Relaxed structures from a DFT study of the etch step (*O)SiF3 + HF(g) → *OH + SiF4(g) (HF breaking the last Si-O back bond, with a neighbouring group of the surface as the proton's relay; once the site has reacted with 2 HF) on amorphous SiO2 with 4.1 OH per nm²

They can include metastable forms and reference structures, such as a clean host or a free molecule. Learned potentials proposed many of the starting structures, and made any amorphous part.

A slab (H14O59Si28), relaxed in r2SCAN+rVV10 with the first 34 atoms held:
101
Lattice="12.0481 0 0 -0.1842 12.0409 0 0 0 27.5" pbc="T T F"
H 6.495 8.504 6
H 1.397 2.37 6.221
H 5.891 4.253 6.189
H 11.44 11.547 6.235
O 0.269 11.591 6.618
O 0.771 2.226 6.933
O 8.161 3.645 7.092
H 10.633 4.226 7.212
Si 6.606 3.958 7.436
Si 6.571 8.685 7.449
Si 0.771 0.764 7.654
O 7.192 10.182 7.743
H 2.94 4.14 7.884
Si 9.444 3.98 8.027
O 5.941 2.668 8.148
O 7.549 7.546 8.092
O 5.076 8.57 8.086
O 2.237 0.405 8.21
O 6.488 5.182 8.481
O 9.145 0.083 8.704
O 11.695 0.874 8.784
O 9.067 5.368 8.81
O 3.884 10.753 8.875
O 9.703 2.679 8.951
Si 7.654 6.183 8.968
Si 7.948 10.878 9
Si 3.326 0.06 9.347
Si 10.2 1.178 9.301
Si 4.285 9.267 9.312
O 8.806 9.659 9.647
O 2.968 8.441 9.835
O 6.863 11.426 10.101
O 5.329 9.28 10.562
O 2.308 11.819 10.685
Si 2.941 4.271 9.352
O 2.98 5.869 9.495
Si 5.343 2.52 9.647
O 4.484 1.148 9.66
O 4.308 3.7 9.999
O 1.705 3.589 10.186
O 7.351 6.466 10.529
Si 2.87 7.023 10.591
O 6.579 2.681 10.682
O 10.259 1.041 10.905
Si 9.283 9.528 11.194
O 1.456 6.789 11.347
O 10.832 9.899 11.376
O 4.17 7.043 11.575
Si 1.279 3.251 11.729
Si 7.154 11.525 11.709
O 11.718 3.053 11.809
O 9.017 8.045 11.754
O 9.041 3.145 11.911
Si 7.694 7.136 11.95
Si 4.991 8.415 11.922
Si 10.368 2.188 12.049
Si 7.522 2.544 11.99
Si 2.052 0.28 12.148
O 8.395 10.563 12.057
O 7.754 0.963 12.151
O 2.046 1.905 12.238
O 0.359 11.797 12.316
O 6.442 8.022 12.501
O 1.684 4.525 12.67
Si 11.651 10.417 12.666
Si 1.216 6.081 12.789
O 5.971 11.157 12.757
O 4.02 9.247 12.904
O 8.01 6.047 13.092
O 0.627 9.231 13.052
O 6.749 3.072 13.314
O 11.73 6.144 13.333
O 2.791 11.612 13.274
O 10.388 1.474 13.494
O 2.035 7.053 13.821
H 7.182 3.713 13.906
O 10.671 10.834 13.888
Si 3.436 10.3 13.986
Si 1.292 8.432 14.307
H 6.529 1.463 14.373
Si 6.097 11.229 14.401
Si 10.617 0.27 14.553
Si 8.23 6.276 14.688
O 6.723 0.672 14.907
Si 11.318 6.561 14.874
O 9.735 6.819 14.932
O 2.362 9.487 14.913
O 4.632 10.807 14.939
O 7.175 10.17 14.998
H 8.046 10.557 15.199
H 8.498 0.589 15.346
O 8.01 4.756 15.266
O 0.08 7.932 15.269
H 7.181 8.215 15.258
O 11.928 0.721 15.399
O 7.173 7.253 15.396
O 9.313 0.078 15.498
H 11.512 4.524 15.809
O 11.795 5.432 15.93
H 0.203 0.137 16.087
H 7.714 4.672 16.174
